Relaxed crystal structures

Pr2Ni12As7 (P-6), relaxed in r2SCAN:
{"group": "P-6", "cell": {"a": 9.337, "c": 3.886}, "sites": [["Pr", "1a", 0, 0, 0], ["Pr", "1d", "1/3", "2/3", 0.5], ["Ni", "3j", 0.1005, 0.3913, 0], ["Ni", "3j", 0.39, 0.2036, 0], ["Ni", "3k", 0.0401, 0.7556, 0.5], ["Ni", "3k", 0.5579, 0.1297, 0.5], ["As", "1e", "2/3", "1/3", 0], ["As", "3j", 0.0672, 0.6261, 0], ["As", "3k", 0.2676, 0.034, 0.5]]}

Tb2Ni12Ge7 (P-6), relaxed in r2SCAN:
{"group": "P-6", "cell": {"a": 9.344, "c": 3.749}, "sites": [["Tb", "1a", 0, 0, 0], ["Tb", "1d", "1/3", "2/3", 0.5], ["Ni", "3j", 0.1129, 0.3859, 0], ["Ni", "3j", 0.3858, 0.2028, 0], ["Ni", "3k", 0.0381, 0.7556, 0.5], ["Ni", "3k", 0.5557, 0.1296, 0.5], ["Ge", "1e", "2/3", "1/3", 0], ["Ge", "3j", 0.0621, 0.6075, 0], ["Ge", "3k", 0.2626, 0.0332, 0.5]]}

Pr2Ni12Ge7 (P-6), relaxed in r2SCAN:
{"group": "P-6", "cell": {"a": 9.386, "c": 3.822}, "sites": [["Pr", "1a", 0, 0, 0], ["Pr", "1d", "1/3", "2/3", 0.5], ["Ni", "3j", 0.1166, 0.3847, 0], ["Ni", "3j", 0.3871, 0.1974, 0], ["Ni", "3k", 0.0322, 0.7504, 0.5], ["Ni", "3k", 0.5624, 0.1356, 0.5], ["Ge", "1e", "2/3", "1/3", 0], ["Ge", "3j", 0.0534, 0.603, 0], ["Ge", "3k", 0.2686, 0.0294, 0.5]]}

Sr2Ni12As7 (P-6), relaxed in r2SCAN:
{"group": "P-6", "cell": {"a": 9.409, "c": 3.866}, "sites": [["Sr", "1a", 0, 0, 0], ["Sr", "1d", "1/3", "2/3", 0.5], ["Ni", "3j", 0.0998, 0.3876, 0], ["Ni", "3j", 0.3909, 0.2058, 0], ["Ni", "3k", 0.0389, 0.7535, 0.5], ["Ni", "3k", 0.5588, 0.1312, 0.5], ["As", "1e", "2/3", "1/3", 0], ["As", "3j", 0.067, 0.6247, 0], ["As", "3k", 0.2699, 0.0345, 0.5]]}
